Relaxed structures from a DFT study of the aqueous equilibrium [Co(H2O)6]³⁺ + C3H2O4²⁻ ⇌ [Co(C3H2O4)(H2O)4]⁺ + 2 H2O; ligand, in any protonation state: malonate

They can include metastable forms and fragments. Learned potentials proposed many of the starting structures.

A dissolved species (3 C, 1 Co, 10 H and 8 O atoms, charge +1, singlet), relaxed in B3LYP-D4 in a continuum of water:
22
pbc="F F F"
Co 0.179 0.065 -0.678
O -1.494 0.355 0.072
C -1.791 0.251 1.337
O -2.935 0.479 1.728
C -0.716 -0.194 2.31
C 0.688 0.333 2.085
O 1.145 0.411 0.866
O 1.403 0.642 3.038
H -0.656 -1.294 2.229
H -1.033 0.041 3.332
O 1.884 -0.134 -1.618
O -0.736 -0.328 -2.363
O 0.097 -1.816 -0.267
O 0.227 1.942 -1.126
H 2.631 -0.101 -0.993
H 1.973 -0.982 -2.091
H -0.407 0.196 -3.115
H -1.687 -0.126 -2.293
H -0.109 -2.349 -1.057
H 0.936 -2.165 0.086
H -0.575 2.38 -0.787
H 0.976 2.394 -0.697

A dissolved species (3 C, 1 Co, 10 H and 8 O atoms, charge +1, singlet), relaxed in B3LYP-D4 in a continuum of water:
22
pbc="F F F"
Co 0.327 -0.134 0.564
O 0.922 -0.407 -1.172
C 0.229 -0.201 -2.256
O 0.714 -0.45 -3.36
C -1.161 0.393 -2.139
C -2.029 -0.088 -0.991
O -1.477 -0.314 0.168
O -3.242 -0.234 -1.141
H -1.027 1.48 -1.997
H -1.698 0.251 -3.083
O 0.411 -2.051 0.82
O 2.193 -0.055 1.149
O 0.255 1.768 0.275
O -0.197 0.194 2.421
H -0.412 -2.465 0.501
H 0.487 -2.309 1.757
H 2.797 -0.213 0.4
H 2.451 0.809 1.518
H 0.227 2.257 1.117
H 1.025 2.11 -0.216
H -1.125 -0.056 2.579
H 0.331 -0.285 3.086

A dissolved species (3 C, 1 Co, 10 H and 8 O atoms, charge +1, singlet), relaxed in B3LYP-D4 in a continuum of water:
22
pbc="F F F"
Co -0.168 0.346 0.527
O -1.301 -0.44 -0.716
C -0.935 -1.192 -1.714
O -1.778 -1.701 -2.453
C 0.545 -1.39 -1.98
C 1.452 -1.563 -0.777
O 1.229 -0.852 0.292
O 2.406 -2.34 -0.819
H 0.894 -0.483 -2.507
H 0.682 -2.236 -2.662
O -1.614 1.585 0.977
O -0.881 -0.858 1.862
O 0.949 1.272 1.838
O 0.539 1.522 -0.823
H -2.407 1.397 0.443
H -1.398 2.52 0.811
H -0.242 -1.571 2.046
H -1.05 -0.422 2.717
H 1.718 0.73 2.093
H 0.491 1.498 2.668
H 1.018 2.273 -0.429
H -0.15 1.905 -1.395

A dissolved species (3 C, 1 Co, 10 H and 8 O atoms, charge +1, singlet), relaxed in B3LYP-D4 in a continuum of water:
22
pbc="F F F"
Co 0.036 0.39 0.589
O 0.662 0.716 -1.125
C 0.471 -0.049 -2.164
O 0.882 0.294 -3.272
C -0.218 -1.386 -1.973
C -1.4 -1.428 -1.023
O -1.352 -0.73 0.076
O -2.377 -2.135 -1.27
H 0.541 -2.075 -1.56
H -0.522 -1.782 -2.948
O 1.374 1.658 1.253
O 1.237 -1.1 0.803
O -0.536 0.123 2.441
O -1.181 1.88 0.414
H 2.009 1.265 1.878
H 1.91 2.009 0.519
H 1.421 -1.29 1.741
H 2.102 -0.949 0.381
H -1.36 -0.395 2.476
H -0.724 0.956 2.909
H -2.067 1.557 0.165
H -0.907 2.472 -0.311

A dissolved species (3 C, 1 Co, 10 H and 8 O atoms, charge +1, singlet), relaxed in B3LYP-D4 in a continuum of water:
22
pbc="F F F"
Co 0.557 0.088 -0.399
O 0.255 -0.968 1.095
C -0.872 -1.069 1.743
O -0.944 -1.76 2.758
C -2.098 -0.362 1.198
C -1.901 1.027 0.623
O -0.833 1.275 -0.08
O -2.754 1.9 0.788
H -2.482 -0.99 0.374
H -2.872 -0.328 1.972
O 2.083 -1.068 -0.827
O -0.583 -1.028 -1.481
O 1.715 1.212 0.657
O 0.966 1.136 -2
H 2.941 -0.609 -0.782
H 0.478 1.979 -2.001
H -0.385 -0.924 -2.429
H 1.297 2.078 0.823
H 1.855 0.818 1.538
H 2.146 -1.801 -0.188
H -0.478 -1.977 -1.285
H 1.907 1.371 -2.095

A dissolved species (3 C, 1 Co, 10 H and 8 O atoms, charge +1, singlet), relaxed in B3LYP-D4 in a continuum of water:
22
pbc="F F F"
Co 0.566 0.082 -0.378
O 0.245 -0.907 1.156
C -0.902 -1.022 1.764
O -0.993 -1.675 2.803
C -2.128 -0.378 1.146
C -1.953 0.989 0.512
O -0.872 1.236 -0.171
O -2.835 1.842 0.61
H -2.467 -1.055 0.341
H -2.929 -0.332 1.892
O 2.135 -1.053 -0.681
O -0.505 -1.126 -1.433
O 1.647 1.302 0.651
O 1.002 1.056 -2.018
H 2.965 -0.555 -0.796
H 0.473 1.871 -2.091
H -0.358 -0.988 -2.386
H 1.813 0.94 1.542
H 1.169 2.14 0.795
H 2.283 -1.639 0.083
H -0.289 -2.061 -1.261
H 1.933 1.335 -2.083

A dissolved species (3 C, 1 Co, 10 H and 8 O atoms, charge +1, singlet), relaxed in B3LYP-D4 in a continuum of water:
22
pbc="F F F"
Co -0.16 -0.05 -0.648
O 0.588 -1.315 0.486
C 0.921 -1.121 1.73
O 1.41 -2.036 2.393
C 0.662 0.235 2.358
C 0.899 1.456 1.491
O 0.542 1.421 0.239
O 1.387 2.481 1.97
H -0.405 0.252 2.641
H 1.246 0.325 3.281
O -0.969 -1.536 -1.633
O -0.894 1.158 -2.003
O 1.462 -0.095 -1.703
O -1.766 0.029 0.411
H -1.864 1.24 -1.974
H 2.178 -0.524 -1.199
H -2.077 0.938 0.573
H -0.563 -2.388 -1.392
H -0.551 2.062 -1.88
H 1.37 -0.617 -2.521
H -0.912 -1.47 -2.603
H -2.505 -0.443 -0.015

A dissolved species (3 C, 1 Co, 12 H and 9 O atoms, charge +1, quintet), relaxed in B3LYP-D4 in a continuum of water:
25
pbc="F F F"
Co 0.289 -1.52 0.16
O -1.065 -0.028 0.122
C -1.168 0.968 0.922
O -0.788 0.977 2.109
C -1.745 2.228 0.302
C -0.739 2.879 -0.625
O -1.125 3.999 -1.226
O 0.384 2.453 -0.841
H -2.03 2.957 1.074
H -2.644 1.987 -0.289
O 0.685 -1.156 2.133
O 0.08 -1.679 -1.958
O 2.105 -2.614 0.063
O 1.637 0.02 -0.422
O -0.754 -2.961 0.386
H 1.619 -0.992 2.345
H 2.394 0.14 0.174
H -0.733 -3.684 -0.266
H 2.059 -3.466 0.529
H 0.646 -1.038 -2.419
H -0.825 -1.484 -2.256
H -2.036 4.254 -0.993
H 2.371 -2.831 -0.847
H 1.21 0.905 -0.52
H 0.174 -0.314 2.342

A dissolved species (3 C, 1 Co, 10 H and 8 O atoms, charge +1, quintet), relaxed in B3LYP-D4 in a continuum of water:
22
pbc="F F F"
Co 0.118 1.021 0.009
O -0.957 -0.348 1.18
C -1.028 -1.566 0.999
O -1.728 -2.329 1.806
C -0.381 -2.303 -0.133
C 0.986 -1.782 -0.574
O 1.179 -0.505 -0.568
O 1.838 -2.586 -0.955
H -0.325 -3.373 0.094
H -1.058 -2.182 -0.999
O -1.125 0.601 -1.679
O -0.92 2.424 0.455
O 1.389 1.333 1.636
O 1.402 2.152 -1.246
H 1.356 0.631 2.309
H 1.681 3.001 -0.862
H -1.719 2.634 -0.058
H -2.073 0.593 -1.464
H -1.025 1.264 -2.383
H -2.161 -1.792 2.5
H 2.328 1.43 1.401
H 2.224 1.682 -1.468

A dissolved species (3 C, 1 Co, 8 H and 7 O atoms, charge +1, quintet), relaxed in B3LYP-D4 in a continuum of water:
19
pbc="F F F"
Co -0.495 -0.667 0.521
O -0.751 0.873 -0.831
C 0.113 1.711 -1.121
O -0.151 2.698 -1.936
C 1.507 1.71 -0.575
C 2.125 0.331 -0.36
O 3.31 0.147 -0.609
O 1.368 -0.607 0.134
H 2.162 2.328 -1.198
H 1.443 2.187 0.421
O -1.712 -1.704 -0.698
O -0.13 -2.46 1.482
O -1.243 0.189 1.889
H -1.087 2.671 -2.226
H -2.154 -2.506 -0.369
H -2.364 -1.211 -1.227
H 0.486 -2.41 2.233
H -0.907 -2.95 1.802
H -1.521 -0.329 2.666

A dissolved species (3 C, 1 Co, 12 H and 9 O atoms, charge +1, quintet), relaxed in B3LYP-D4 in a continuum of water:
25
pbc="F F F"
Co -1.119 -0.284 -0.711
O 0.742 -0.36 0.071
C 1.487 0.667 0.263
O 1.532 1.664 -0.482
C 2.308 0.636 1.54
C 1.426 0.865 2.751
O 0.215 1.003 2.716
O 2.043 0.921 3.929
H 2.793 -0.347 1.659
H 3.094 1.405 1.528
O -1.758 0.569 0.731
O -1.426 -2.246 -0.002
O -0.655 1.368 -1.901
O -0.317 -1.332 -2.417
O -2.959 -0.419 -1.678
H -3.057 0.141 -2.467
H 0.357 -1.993 -2.185
H -1.83 -2.856 -0.642
H 0.217 1.659 -1.501
H -1.104 0.748 1.449
H 0.113 -0.734 -3.051
H -0.602 -2.676 0.283
H -1.276 2.107 -1.784
H -3.231 -1.312 -1.952
H 3.007 0.807 3.855

A dissolved species (3 C, 1 Co, 10 H and 8 O atoms, charge +1, singlet), relaxed in B3LYP-D4 in a continuum of water:
22
pbc="F F F"
Co 0.176 0.061 -0.682
O -1.498 0.349 0.067
C -1.797 0.249 1.331
O -2.942 0.475 1.72
C -0.722 -0.188 2.308
C 0.681 0.341 2.081
O 1.139 0.414 0.863
O 1.394 0.657 3.033
H -0.658 -1.289 2.23
H -1.041 0.049 3.329
O 1.883 -0.134 -1.62
O -0.735 -0.334 -2.369
O 0.098 -1.821 -0.276
O 0.221 1.938 -1.132
H 2.629 -0.094 -0.995
H 1.976 -0.983 -2.089
H -0.42 0.207 -3.115
H -1.69 -0.156 -2.295
H 0.013 -2.364 -1.081
H 0.893 -2.145 0.185
H -0.577 2.379 -0.785
H 0.974 2.389 -0.707

A dissolved species with 12 outer waters (3 C, 1 Co, 34 H and 20 O atoms, charge +1, singlet), relaxed in B3LYP-D4 in a continuum of water:
58
pbc="F F F"
Co -0.581 -0.826 -0.095
O -2.314 -0.466 0.5
C -2.707 -0.396 1.724
O -3.887 -0.111 1.99
C -1.733 -0.693 2.847
C -0.312 -0.202 2.654
O 0.235 -0.282 1.492
O 0.329 0.241 3.621
H -1.675 -1.793 2.929
H -2.132 -0.312 3.792
O 1.161 -1.262 -0.822
O -1.356 -1.371 -1.804
O -0.692 -2.616 0.61
O -0.439 0.988 -0.737
H 1.957 -1.023 -0.27
H 1.289 -1.013 -1.767
H -0.714 -1.201 -2.542
H -2.203 -0.872 -2.031
H -0.887 -3.288 -0.1
H 0.183 -2.864 1.035
H -1.267 1.533 -0.559
H 0.315 1.481 -0.264
O -4.795 1.048 -0.315
H -5.705 1.377 -0.269
H -4.613 0.581 0.541
O 2.921 2.567 -2.071
H 3.551 1.851 -2.246
H 2.119 2.332 -2.592
O 0.722 -0.845 -3.447
H 1.037 -1.31 -4.237
H 0.701 0.119 -3.656
O 2.701 1.135 2.464
H 3.329 1.581 3.079
H 1.918 0.85 2.994
O 4.458 2.422 4.165
H 5.273 1.923 4.332
H 4.762 3.268 3.8
O -2.504 2.581 -0.322
H -3.38 2.129 -0.361
H -2.539 3.272 -1.001
O 1.61 -3.105 1.839
H 2.037 -3.95 1.634
H 2.242 -2.413 1.534
O 0.51 1.827 -3.238
H -0.064 2.437 -3.725
H 0.032 1.601 -2.408
O 3.164 -0.984 0.878
H 3.105 -0.195 1.481
H 4.094 -1.071 0.62
O 1.498 2.38 0.3
H 1.984 1.968 1.053
H 2.133 2.438 -0.451
O -1.462 -4.155 -1.441
H -0.769 -4.639 -1.916
H -1.542 -3.298 -1.908
O -3.596 -0.172 -2.476
H -3.438 0.541 -3.114
H -4.067 0.257 -1.721
